Computed properties of La2H4BrCl (P2/m)

La2H4BrCl was modelled from LaH2I (R-3m; itself a constructed crystal) by replacing I by Br, then replacing 50% of the Br by Cl in an ordered pattern.

We optimised the atoms and lattice with plane-wave HSE06+D3 in VASP, keeping the symmetry. For comparison we relaxed it with r2SCAN+D3(BJ) (VASP) and the machine-learned potential PET-MAD-S 1.6+D3(BJ).

Computing times, on virtual CPUs of a shared Intel Xeon server
Method | k-points | One run
HSE06+D3 (VASP) | 5×3×2 | 11 min on 16 CPUs
r2SCAN+D3(BJ) (VASP) | 6×4×2 | 5.3 min on 4 CPUs
r2SCAN+D4 (VASP) | 6×4×2 | 12 min on 1 CPU
r2SCANh (VASP) | 3×2×1 | 4 min on 2 CPUs
PET-MAD-S 1.6+D3(BJ) | n/a | under 1 s on 1 CPU
One run is the wall time to compute the 16-atom cell from scratch, at fixed geometry with those k-points, plus any analysis of its bands, orbitals and charges, which differs between methods. Semilocal runs correct the energies, forces and stresses of HSE06+D3 (VASP) for a coarse k-mesh, and a single run's time leaves them out.

The formation energy's elemental references include the Br2 molecule. HSE06+D3 (VASP): In tests on layered crystals, this functional mostly had a layer's own lattice within 1%, but put the layers 2 to 3% too far apart. The HSE06+D3 k-mesh is coarse, which can put its gap about 0.05 eV off.

data_La2H4BrCl
_symmetry_space_group_name_H-M 'P2/m'
_symmetry_Int_Tables_number 10
_cell_length_a 6.929
_cell_length_b 4.004
_cell_length_c 10.652
_cell_angle_alpha 90
_cell_angle_beta 101.53
_cell_angle_gamma 90
loop_
_atom_site_label
_atom_site_fract_x
_atom_site_fract_y
_atom_site_fract_z
H1 0.1859 0 0.5622
H2 0.3138 0.5 0.4347
H3 0.0429 0.5 0.6419
H4 0.456 0 0.3571
Cl1 0.7293 0 0.1637
Br1 0.225 0.5 0.1442
La1 0.1146 0 0.3337
La2 0.6171 0.5 0.3344

At 0 K, PET-MAD-S 1.6+D3(BJ) finds no imaginary vibration in a supercell of 64 atoms.

Band gap (eV): HSE06+D3 gives 3.18, r2SCAN+D3(BJ) gives 2.66
Formation energy (eV/atom): r2SCAN+D3(BJ) gives −1.415, PET-MAD-S 1.6+D3(BJ) gives −1.405
Volume per atom (Å³): HSE06+D3 gives 18.10, r2SCAN+D3(BJ) gives 17.92, PET-MAD-S 1.6+D3(BJ) gives 17.95
Bulk modulus (GPa): PET-MAD-S 1.6+D3(BJ) gives 32

In HSE06+D3 the gap is indirect; the valence edge is mainly H s and La f.